Relaxed structures from a DFT study of Co(CH2CHCH2)(CO)3 adsorbed on Si-terminated CoSi2(111)

They can include metastable forms and reference structures, such as a clean host or a free molecule. Learned potentials proposed many of the starting structures, and made any amorphous part.

A slab (C6Co49H5O3Si96), relaxed in rev-vdW-DF2 with the first 72 atoms held:
159
Lattice="13.1029 0 0 -6.5515 11.3475 0 0 0 30" pbc="T T F"
Si 4.368 0 6
Si 10.919 0 6
Si 1.092 1.891 6
Si 7.643 1.891 6
Si -2.184 3.783 6
Si 4.368 3.783 6
Si 1.092 5.674 6
Si 7.643 5.674 6
Si -2.184 7.565 6
Si 4.368 7.565 6
Si -5.46 9.456 6
Si 1.092 9.456 6
Co 2.184 0 6.772
Co 8.735 0 6.772
Co -1.092 1.891 6.772
Co 5.46 1.891 6.772
Co 2.184 3.783 6.772
Co 8.735 3.783 6.772
Co -1.092 5.674 6.772
Co 5.459 5.674 6.772
Co -4.368 7.565 6.772
Co 2.184 7.565 6.772
Co -1.092 9.456 6.772
Co 5.459 9.456 6.772
Si 0 0 7.544
Si 6.551 0 7.544
Si 3.276 1.891 7.544
Si 9.827 1.891 7.544
Si 0 3.783 7.544
Si 6.551 3.783 7.544
Si -3.276 5.674 7.544
Si 3.276 5.674 7.544
Si 0 7.565 7.544
Si 6.551 7.565 7.544
Si -3.276 9.456 7.544
Si 3.276 9.456 7.544
Si 2.184 0 9.088
Si 8.735 0 9.088
Si -1.092 1.891 9.088
Si 5.46 1.891 9.088
Si 2.184 3.783 9.088
Si 8.735 3.783 9.088
Si -1.092 5.674 9.088
Si 5.459 5.674 9.088
Si -4.368 7.565 9.088
Si 2.184 7.565 9.088
Si -1.092 9.456 9.088
Si 5.459 9.456 9.088
Co 0 0 9.861
Co 6.551 0 9.861
Co 3.276 1.891 9.861
Co 9.827 1.891 9.861
Co 0 3.783 9.861
Co 6.551 3.783 9.861
Co -3.276 5.674 9.861
Co 3.276 5.674 9.861
Co 0 7.565 9.861
Co 6.551 7.565 9.861
Co -3.276 9.456 9.861
Co 3.276 9.456 9.861
Si 4.368 0 10.633
Si 10.919 0 10.633
Si 1.092 1.891 10.633
Si 7.643 1.891 10.633
Si -2.184 3.783 10.633
Si 4.368 3.783 10.633
Si 1.092 5.674 10.633
Si 7.643 5.674 10.633
Si -2.184 7.565 10.633
Si 4.368 7.565 10.633
Si -5.46 9.456 10.633
Si 1.092 9.456 10.633
Si 3.273 1.887 12.186
Si 9.825 1.886 12.186
Si -0.003 3.777 12.186
Si 6.548 3.777 12.186
Si 3.273 5.668 12.186
Si 9.825 5.669 12.187
Si -0.003 7.56 12.186
Si 6.548 7.56 12.185
Si -3.279 9.452 12.186
Si 3.273 9.452 12.186
Si -0.003 11.343 12.185
Si 6.548 11.343 12.186
Co 1.089 1.888 12.939
Co 7.641 1.885 12.937
Co 4.364 3.778 12.939
Co 10.917 3.777 12.939
Co 1.089 5.668 12.939
Co 7.639 5.67 12.938
Co -2.187 7.562 12.937
Co 4.365 7.559 12.937
Co 1.089 9.453 12.938
Co 7.64 9.451 12.937
Co -2.186 11.343 12.938
Co 4.365 11.343 12.939
Si 5.458 1.887 13.722
Si 12.009 1.888 13.726
Si 2.181 3.778 13.726
Si 8.733 3.778 13.716
Si -1.095 5.67 13.721
Si 5.456 5.669 13.723
Si 2.181 7.561 13.717
Si 8.733 7.56 13.722
Si -1.094 9.452 13.722
Si 5.456 9.452 13.721
Si -4.37 11.343 13.717
Si 2.182 11.344 13.723
Si 10.919 0 15.255
Si 1.09 1.891 15.256
Si 7.644 1.888 15.254
Si -2.182 3.78 15.258
Si 4.365 3.78 15.256
Si 1.09 5.67 15.259
Si 7.64 5.673 15.255
Si -2.186 7.565 15.254
Si 4.367 7.561 15.254
Si 1.091 9.457 15.255
Si 7.642 9.453 15.254
Si -2.183 11.345 15.254
Co -1.09 1.891 16.032
Co 5.461 1.888 16.023
Co 2.178 3.777 16.032
Co 8.733 3.779 16.012
Co -1.095 5.672 16.021
Co 5.456 5.669 16.026
Co 2.182 7.562 16.013
Co 8.732 7.562 16.024
Co 5.456 9.45 16.022
Co -1.093 9.454 16.025
Co -4.368 11.342 16.015
Co 2.184 11.344 16.026
Si 3.28 1.885 16.7
Si 9.826 1.89 16.708
Si -0.008 3.788 16.738
Si 6.552 3.778 16.71
Si 3.271 5.67 16.708
Si 9.825 5.67 16.702
Si -0.002 7.561 16.705
Si 6.548 7.56 16.713
Si 3.272 9.45 16.71
Si -3.278 9.453 16.711
Si -0.001 11.344 16.713
Si 6.548 11.336 16.698
H 1.034 1.942 18.617
C 1.009 1.927 19.709
O 10.445 3.949 19.659
O 1.27 6.089 19.669
H 12.133 1.059 19.82
H 2.806 3.114 19.933
C -1.55 3.791 19.94
C 0.803 5.072 19.947
C -0.129 1.45 20.396
C 1.994 2.607 20.459
Co 0.106 3.546 20.504
H -0.043 1.081 21.419
H 2.213 2.305 21.485
C -0.017 3.732 22.289
O -0.121 3.906 23.422

A slab (C6Co49H5O3Si96), relaxed in rev-vdW-DF2 with the first 72 atoms held:
159
Lattice="13.1029 0 0 -6.5515 11.3475 0 0 0 30" pbc="T T F"
Si 4.368 0 6
Si 10.919 0 6
Si 1.092 1.891 6
Si 7.643 1.891 6
Si -2.184 3.783 6
Si 4.368 3.783 6
Si 1.092 5.674 6
Si 7.643 5.674 6
Si -2.184 7.565 6
Si 4.368 7.565 6
Si -5.46 9.456 6
Si 1.092 9.456 6
Co 2.184 0 6.772
Co 8.735 0 6.772
Co -1.092 1.891 6.772
Co 5.46 1.891 6.772
Co 2.184 3.783 6.772
Co 8.735 3.783 6.772
Co -1.092 5.674 6.772
Co 5.459 5.674 6.772
Co -4.368 7.565 6.772
Co 2.184 7.565 6.772
Co -1.092 9.456 6.772
Co 5.459 9.456 6.772
Si 0 0 7.544
Si 6.551 0 7.544
Si 3.276 1.891 7.544
Si 9.827 1.891 7.544
Si 0 3.783 7.544
Si 6.551 3.783 7.544
Si -3.276 5.674 7.544
Si 3.276 5.674 7.544
Si 0 7.565 7.544
Si 6.551 7.565 7.544
Si -3.276 9.456 7.544
Si 3.276 9.456 7.544
Si 2.184 0 9.088
Si 8.735 0 9.088
Si -1.092 1.891 9.088
Si 5.46 1.891 9.088
Si 2.184 3.783 9.088
Si 8.735 3.783 9.088
Si -1.092 5.674 9.088
Si 5.459 5.674 9.088
Si -4.368 7.565 9.088
Si 2.184 7.565 9.088
Si -1.092 9.456 9.088
Si 5.459 9.456 9.088
Co 0 0 9.861
Co 6.551 0 9.861
Co 3.276 1.891 9.861
Co 9.827 1.891 9.861
Co 0 3.783 9.861
Co 6.551 3.783 9.861
Co -3.276 5.674 9.861
Co 3.276 5.674 9.861
Co 0 7.565 9.861
Co 6.551 7.565 9.861
Co -3.276 9.456 9.861
Co 3.276 9.456 9.861
Si 4.368 0 10.633
Si 10.919 0 10.633
Si 1.092 1.891 10.633
Si 7.643 1.891 10.633
Si -2.184 3.783 10.633
Si 4.368 3.783 10.633
Si 1.092 5.674 10.633
Si 7.643 5.674 10.633
Si -2.184 7.565 10.633
Si 4.368 7.565 10.633
Si -5.46 9.456 10.633
Si 1.092 9.456 10.633
Si 3.273 1.886 12.185
Si 9.824 1.887 12.186
Si -0.003 3.779 12.186
Si 6.55 3.777 12.186
Si 3.273 5.669 12.186
Si 9.825 5.669 12.186
Si -0.003 7.559 12.186
Si 6.549 7.56 12.186
Si -3.278 9.451 12.186
Si 3.273 9.451 12.185
Si -0.002 11.343 12.186
Si 6.548 11.343 12.186
Co 1.09 1.887 12.937
Co 7.641 1.887 12.939
Co 4.366 3.777 12.937
Co 10.916 3.779 12.939
Co 1.089 5.669 12.939
Co 7.642 5.668 12.939
Co -2.187 7.559 12.939
Co 4.364 7.561 12.938
Co 1.09 9.451 12.937
Co 7.64 9.453 12.937
Co -2.186 11.344 12.938
Co 4.364 11.342 12.937
Si 5.458 1.888 13.723
Si 12.009 1.887 13.717
Si 2.182 3.779 13.721
Si 8.733 3.779 13.727
Si -1.095 5.67 13.726
Si 5.457 5.67 13.716
Si 2.181 7.561 13.724
Si 8.733 7.561 13.721
Si -1.094 9.452 13.716
Si 5.457 9.452 13.722
Si -4.369 11.343 13.722
Si 2.181 11.343 13.721
Si 4.368 0.001 15.255
Si 1.093 1.889 15.254
Si 7.644 1.891 15.256
Si 4.369 3.78 15.254
Si 10.918 3.782 15.256
Si 1.09 5.672 15.256
Si 7.645 5.671 15.258
Si -2.185 7.561 15.259
Si 4.365 7.564 15.255
Si 1.092 9.453 15.254
Si 7.642 9.456 15.254
Si 4.367 11.344 15.254
Co 5.46 1.888 16.026
Co 12.011 1.886 16.015
Co 2.186 3.779 16.022
Co 8.738 3.782 16.032
Co -1.097 5.668 16.031
Co 5.457 5.671 16.013
Co 2.181 7.56 16.027
Co 8.733 7.563 16.021
Co -1.093 9.454 16.012
Co 5.457 9.453 16.024
Co -4.369 11.345 16.025
Co 2.181 11.341 16.022
Si 3.275 1.888 16.713
Si 9.824 1.881 16.699
Si 0.005 3.777 16.699
Si 6.551 3.781 16.708
Si 3.277 5.67 16.71
Si 9.82 5.679 16.738
Si -0.004 7.562 16.708
Si 6.549 7.561 16.703
Si -3.277 9.452 16.704
Si 3.273 9.451 16.713
Si -0.003 11.341 16.71
Si 6.549 11.344 16.711
H 10.873 3.84 18.614
C 10.872 3.836 19.706
O 7.18 5.797 19.663
O -2.037 8.011 19.663
H 8.911 2.932 19.867
H -0.454 5.059 19.879
C 8.291 5.659 19.942
C -2.485 6.984 19.942
C 9.756 3.346 20.422
C -1.244 4.543 20.428
Co 9.953 5.446 20.502
H 9.87 2.988 21.446
H -0.999 4.258 21.453
C 9.843 5.638 22.287
O 9.745 5.813 23.421

A slab (C6Co49H5O3Si96), relaxed in rev-vdW-DF2 with the first 72 atoms held:
159
Lattice="13.1029 0 0 -6.5515 11.3475 0 0 0 30" pbc="T T F"
Si 4.368 0 6
Si 10.919 0 6
Si 1.092 1.891 6
Si 7.643 1.891 6
Si -2.184 3.783 6
Si 4.368 3.783 6
Si 1.092 5.674 6
Si 7.643 5.674 6
Si -2.184 7.565 6
Si 4.368 7.565 6
Si -5.46 9.456 6
Si 1.092 9.456 6
Co 2.184 0 6.772
Co 8.735 0 6.772
Co -1.092 1.891 6.772
Co 5.46 1.891 6.772
Co 2.184 3.783 6.772
Co 8.735 3.783 6.772
Co -1.092 5.674 6.772
Co 5.459 5.674 6.772
Co -4.368 7.565 6.772
Co 2.184 7.565 6.772
Co -1.092 9.456 6.772
Co 5.459 9.456 6.772
Si 0 0 7.544
Si 6.551 0 7.544
Si 3.276 1.891 7.544
Si 9.827 1.891 7.544
Si 0 3.783 7.544
Si 6.551 3.783 7.544
Si -3.276 5.674 7.544
Si 3.276 5.674 7.544
Si 0 7.565 7.544
Si 6.551 7.565 7.544
Si -3.276 9.456 7.544
Si 3.276 9.456 7.544
Si 2.184 0 9.088
Si 8.735 0 9.088
Si -1.092 1.891 9.088
Si 5.46 1.891 9.088
Si 2.184 3.783 9.088
Si 8.735 3.783 9.088
Si -1.092 5.674 9.088
Si 5.459 5.674 9.088
Si -4.368 7.565 9.088
Si 2.184 7.565 9.088
Si -1.092 9.456 9.088
Si 5.459 9.456 9.088
Co 0 0 9.861
Co 6.551 0 9.861
Co 3.276 1.891 9.861
Co 9.827 1.891 9.861
Co 0 3.783 9.861
Co 6.551 3.783 9.861
Co -3.276 5.674 9.861
Co 3.276 5.674 9.861
Co 0 7.565 9.861
Co 6.551 7.565 9.861
Co -3.276 9.456 9.861
Co 3.276 9.456 9.861
Si 4.368 0 10.633
Si 10.919 0 10.633
Si 1.092 1.891 10.633
Si 7.643 1.891 10.633
Si -2.184 3.783 10.633
Si 4.368 3.783 10.633
Si 1.092 5.674 10.633
Si 7.643 5.674 10.633
Si -2.184 7.565 10.633
Si 4.368 7.565 10.633
Si -5.46 9.456 10.633
Si 1.092 9.456 10.633
Si 3.274 1.887 12.186
Si 9.824 1.887 12.186
Si -0.003 3.778 12.186
Si 6.549 3.779 12.186
Si 3.274 5.67 12.186
Si 9.824 5.671 12.186
Si -0.003 7.562 12.186
Si 6.549 7.561 12.185
Si -3.279 9.453 12.186
Si 3.272 9.453 12.185
Si -0.003 11.345 12.185
Si 6.548 11.343 12.186
Co 1.089 1.887 12.939
Co 7.641 1.888 12.939
Co 4.366 3.779 12.939
Co 10.916 3.779 12.937
Co 1.089 5.67 12.938
Co 7.641 5.67 12.938
Co -2.187 7.563 12.938
Co 4.366 7.563 12.938
Co 1.088 9.454 12.937
Co 7.64 9.452 12.938
Co -2.186 11.344 12.939
Co 4.365 11.343 12.939
Si 5.458 1.888 13.724
Si 12.008 1.888 13.72
Si 2.181 3.779 13.717
Si 8.733 3.78 13.722
Si -1.095 5.671 13.72
Si 5.458 5.671 13.722
Si 2.181 7.564 13.717
Si 8.733 7.562 13.723
Si -1.094 9.453 13.724
Si 5.457 9.454 13.725
Si -4.37 11.343 13.72
Si 2.181 11.345 13.723
Si 4.368 -0.001 15.255
Si 1.09 1.889 15.257
Si 7.643 1.891 15.255
Si -2.184 3.783 15.254
Si 4.367 3.782 15.254
Si 1.09 5.675 15.256
Si 7.643 5.675 15.255
Si -2.186 7.567 15.255
Si 4.368 7.567 15.254
Si 1.09 9.46 15.254
Si 7.641 9.454 15.255
Si 4.366 11.346 15.256
Co 8.733 0 16.024
Co 5.458 1.891 16.027
Co 12.009 1.888 16.02
Co 2.182 3.781 16.016
Co 8.736 3.781 16.023
Co -1.094 5.674 16.02
Co 5.457 5.672 16.023
Co 2.18 7.569 16.016
Co 8.733 7.562 16.024
Co -1.094 9.456 16.027
Co 5.458 9.454 16.029
Co -4.371 11.342 16.02
Si 3.271 1.883 16.701
Si 9.826 1.889 16.711
Si -0.006 3.781 16.703
Si 6.558 3.781 16.702
Si 3.269 5.68 16.692
Si 9.826 5.672 16.711
Si -0.002 7.564 16.709
Si 6.55 7.562 16.715
Si -3.279 9.453 16.712
Si 3.272 9.455 16.713
Si -0.001 11.346 16.715
Si 6.55 11.346 16.713
H 4.436 3.887 18.773
O 1.046 1.766 19.826
O 0.953 6.148 19.782
C 4.491 3.971 19.861
H 4.301 6.13 19.896
C 1.644 5.292 20.13
H 4.364 1.835 20.219
C 1.699 2.657 20.164
C 4.388 5.226 20.502
C 4.423 2.821 20.683
Co 2.682 4.005 20.741
H 4.802 5.368 21.501
H 4.848 2.841 21.688
C 2.498 4.073 22.53
O 2.318 4.108 23.667

A slab (C6Co49H5O3Si96), relaxed in rev-vdW-DF2 with the first 72 atoms held:
159
Lattice="13.1029 0 0 -6.5515 11.3475 0 0 0 30" pbc="T T F"
Si 4.368 0 6
Si 10.919 0 6
Si 1.092 1.891 6
Si 7.643 1.891 6
Si -2.184 3.783 6
Si 4.368 3.783 6
Si 1.092 5.674 6
Si 7.643 5.674 6
Si -2.184 7.565 6
Si 4.368 7.565 6
Si -5.46 9.456 6
Si 1.092 9.456 6
Co 2.184 0 6.772
Co 8.735 0 6.772
Co -1.092 1.891 6.772
Co 5.46 1.891 6.772
Co 2.184 3.783 6.772
Co 8.735 3.783 6.772
Co -1.092 5.674 6.772
Co 5.459 5.674 6.772
Co -4.368 7.565 6.772
Co 2.184 7.565 6.772
Co -1.092 9.456 6.772
Co 5.459 9.456 6.772
Si 0 0 7.544
Si 6.551 0 7.544
Si 3.276 1.891 7.544
Si 9.827 1.891 7.544
Si 0 3.783 7.544
Si 6.551 3.783 7.544
Si -3.276 5.674 7.544
Si 3.276 5.674 7.544
Si 0 7.565 7.544
Si 6.551 7.565 7.544
Si -3.276 9.456 7.544
Si 3.276 9.456 7.544
Si 2.184 0 9.088
Si 8.735 0 9.088
Si -1.092 1.891 9.088
Si 5.46 1.891 9.088
Si 2.184 3.783 9.088
Si 8.735 3.783 9.088
Si -1.092 5.674 9.088
Si 5.459 5.674 9.088
Si -4.368 7.565 9.088
Si 2.184 7.565 9.088
Si -1.092 9.456 9.088
Si 5.459 9.456 9.088
Co 0 0 9.861
Co 6.551 0 9.861
Co 3.276 1.891 9.861
Co 9.827 1.891 9.861
Co 0 3.783 9.861
Co 6.551 3.783 9.861
Co -3.276 5.674 9.861
Co 3.276 5.674 9.861
Co 0 7.565 9.861
Co 6.551 7.565 9.861
Co -3.276 9.456 9.861
Co 3.276 9.456 9.861
Si 4.368 0 10.633
Si 10.919 0 10.633
Si 1.092 1.891 10.633
Si 7.643 1.891 10.633
Si -2.184 3.783 10.633
Si 4.368 3.783 10.633
Si 1.092 5.674 10.633
Si 7.643 5.674 10.633
Si -2.184 7.565 10.633
Si 4.368 7.565 10.633
Si -5.46 9.456 10.633
Si 1.092 9.456 10.633
Si 3.273 1.886 12.186
Si 9.824 1.886 12.186
Si -0.002 3.778 12.186
Si 6.549 3.777 12.186
Si 3.273 5.669 12.186
Si 9.825 5.669 12.185
Si -0.003 7.561 12.186
Si 6.55 7.561 12.186
Si -3.278 9.452 12.186
Si 3.273 9.452 12.185
Si -0.003 11.344 12.186
Si 6.55 11.342 12.186
Co 1.091 1.886 12.939
Co 7.641 1.887 12.939
Co 4.365 3.777 12.939
Co 10.916 3.779 12.938
Co 1.089 5.671 12.937
Co 7.642 5.669 12.937
Co -2.187 7.56 12.938
Co 4.365 7.562 12.938
Co 1.09 9.452 12.937
Co 7.642 9.452 12.939
Co -2.187 11.344 12.939
Co 4.366 11.342 12.937
Si 5.457 1.887 13.726
Si 12.009 1.887 13.717
Si 2.182 3.779 13.721
Si 8.733 3.778 13.724
Si -1.094 5.669 13.722
Si 5.458 5.67 13.716
Si 2.182 7.561 13.722
Si 8.733 7.561 13.722
Si -1.094 9.452 13.717
Si 5.458 9.453 13.723
Si -4.369 11.344 13.727
Si 2.182 11.344 13.721
Si 4.366 0 15.256
Si 1.094 1.889 15.259
Si 7.642 1.89 15.255
Si 4.367 3.779 15.258
Si 10.917 3.782 15.255
Si 1.09 5.674 15.254
Si 7.644 5.671 15.254
Si -2.185 7.562 15.254
Si 4.368 7.566 15.255
Si -5.458 9.457 15.256
Si 1.094 9.454 15.254
Si 4.369 11.345 15.254
Co 2.187 0 16.032
Co 5.454 1.886 16.031
Co 12.009 1.889 16.013
Co 2.182 3.781 16.021
Co 8.732 3.778 16.027
Co -1.094 5.671 16.024
Co 5.459 5.672 16.012
Co 2.183 7.563 16.024
Co 8.732 7.559 16.023
Co -1.092 9.452 16.015
Co 5.461 9.454 16.026
Co 2.186 11.345 16.022
Si 3.269 1.898 16.738
Si 9.829 1.887 16.71
Si -0.002 3.779 16.704
Si 6.547 3.78 16.708
Si 3.275 5.67 16.702
Si 9.825 5.669 16.713
Si -0.002 7.562 16.711
Si 6.549 7.559 16.71
Si -3.279 9.446 16.701
Si 3.276 9.453 16.713
Si -6.552 11.346 16.708
Si 0.006 11.342 16.697
H 4.348 0.077 18.615
C 4.375 0.091 19.707
O 0.64 1.945 19.67
O 4.456 4.279 19.655
H 6.117 1.372 19.814
C 1.755 1.842 19.947
C 4.04 3.241 19.936
H -4.102 10.477 19.934
C 5.358 0.84 20.392
Co 3.426 1.684 20.501
C -3.257 10.926 20.459
H 5.637 0.582 21.414
H -3.104 10.587 21.485
C 3.329 1.886 22.287
O 3.233 2.064 23.42

A slab (C6Co49H5O3Si96), relaxed in rev-vdW-DF2 with the first 72 atoms held:
159
Lattice="13.1029 0 0 -6.5515 11.3475 0 0 0 30" pbc="T T F"
Si 4.368 0 6
Si 10.919 0 6
Si 1.092 1.891 6
Si 7.643 1.891 6
Si -2.184 3.783 6
Si 4.368 3.783 6
Si 1.092 5.674 6
Si 7.643 5.674 6
Si -2.184 7.565 6
Si 4.368 7.565 6
Si -5.46 9.456 6
Si 1.092 9.456 6
Co 2.184 0 6.772
Co 8.735 0 6.772
Co -1.092 1.891 6.772
Co 5.46 1.891 6.772
Co 2.184 3.783 6.772
Co 8.735 3.783 6.772
Co -1.092 5.674 6.772
Co 5.459 5.674 6.772
Co -4.368 7.565 6.772
Co 2.184 7.565 6.772
Co -1.092 9.456 6.772
Co 5.459 9.456 6.772
Si 0 0 7.544
Si 6.551 0 7.544
Si 3.276 1.891 7.544
Si 9.827 1.891 7.544
Si 0 3.783 7.544
Si 6.551 3.783 7.544
Si -3.276 5.674 7.544
Si 3.276 5.674 7.544
Si 0 7.565 7.544
Si 6.551 7.565 7.544
Si -3.276 9.456 7.544
Si 3.276 9.456 7.544
Si 2.184 0 9.088
Si 8.735 0 9.088
Si -1.092 1.891 9.088
Si 5.46 1.891 9.088
Si 2.184 3.783 9.088
Si 8.735 3.783 9.088
Si -1.092 5.674 9.088
Si 5.459 5.674 9.088
Si -4.368 7.565 9.088
Si 2.184 7.565 9.088
Si -1.092 9.456 9.088
Si 5.459 9.456 9.088
Co 0 0 9.861
Co 6.551 0 9.861
Co 3.276 1.891 9.861
Co 9.827 1.891 9.861
Co 0 3.783 9.861
Co 6.551 3.783 9.861
Co -3.276 5.674 9.861
Co 3.276 5.674 9.861
Co 0 7.565 9.861
Co 6.551 7.565 9.861
Co -3.276 9.456 9.861
Co 3.276 9.456 9.861
Si 4.368 0 10.633
Si 10.919 0 10.633
Si 1.092 1.891 10.633
Si 7.643 1.891 10.633
Si -2.184 3.783 10.633
Si 4.368 3.783 10.633
Si 1.092 5.674 10.633
Si 7.643 5.674 10.633
Si -2.184 7.565 10.633
Si 4.368 7.565 10.633
Si -5.46 9.456 10.633
Si 1.092 9.456 10.633
Si 6.565 0.034 12.188
Si 13.098 0 12.181
Si 3.277 1.891 12.181
Si 9.804 1.9 12.18
Si -0.032 3.782 12.186
Si 6.549 3.779 12.171
Si -3.271 5.675 12.175
Si 3.282 5.655 12.185
Si 6.568 7.541 12.188
Si 0.012 7.56 12.176
Si -3.265 9.476 12.182
Si 3.28 9.456 12.178
Co 10.911 0.006 12.934
Co 1.09 1.894 12.919
Co 1.094 5.662 12.931
Co -2.173 7.57 12.91
Co 4.373 7.562 12.919
Co 1.096 9.46 12.919
Co 7.643 9.454 12.922
Co 4.383 0.025 12.96
Co 7.634 1.931 13.024
Co 4.377 3.757 12.959
Co 10.875 3.79 12.977
Co 7.67 5.635 12.974
Si 2.181 0.003 13.702
Si 8.732 0.004 13.686
Si 12.001 1.895 13.682
Si 2.179 3.776 13.712
Si -1.09 5.674 13.706
Si 5.462 5.666 13.679
Si -4.355 7.57 13.686
Si 2.19 7.557 13.697
Si -1.081 9.466 13.69
Si 5.461 9.452 13.705
Si 5.461 1.89 13.801
Si 8.734 3.784 13.849
Si 1.078 1.887 15.22
Si 1.105 5.672 15.242
Si -2.157 7.583 15.195
Si 4.37 7.576 15.231
Si 1.104 9.432 15.217
Si 7.632 9.45 15.231
Si 4.379 11.334 15.25
Si 4.362 3.78 15.263
Si 10.899 3.788 15.297
Si 7.671 5.693 15.283
Si -2.192 11.343 15.27
Si 7.649 1.946 15.35
Co 8.736 0.004 15.957
Co -1.09 1.894 15.963
Co 2.187 3.78 16.02
Co -1.074 5.675 16.005
Co 5.466 5.693 15.95
Co -4.345 7.586 15.972
Co 2.19 7.563 16.005
Co -1.09 9.436 15.99
Co 5.462 9.45 16.017
Co -4.387 11.325 16.003
Co 5.439 1.859 16.167
Co 8.716 3.847 16.417
Si 0.031 11.248 16.62
Si 13.093 0.01 16.69
Si 3.165 1.86 16.661
Si 9.876 1.856 16.717
Si 0.001 3.773 16.686
Si 6.458 3.849 16.73
Si 3.288 5.683 16.671
Si -3.189 5.802 16.656
Si 0.011 7.565 16.698
Si 6.567 7.557 16.682
Si -3.267 9.448 16.687
Si 3.271 9.454 16.682
H 5.436 1.936 18.142
C 8.467 4.447 18.205
C 5.906 2.944 18.364
Co 9.172 2.679 18.739
H 5.073 3.557 18.746
O 8.05 5.373 18.838
H 7.338 0.638 19.143
C 10.012 1.167 19.069
C 6.946 2.737 19.421
O 10.572 0.227 19.453
C 7.563 1.542 19.72
C 10.264 3.611 19.777
H 7.013 3.547 20.151
O -2.053 4.165 20.416
H 7.984 1.385 20.714
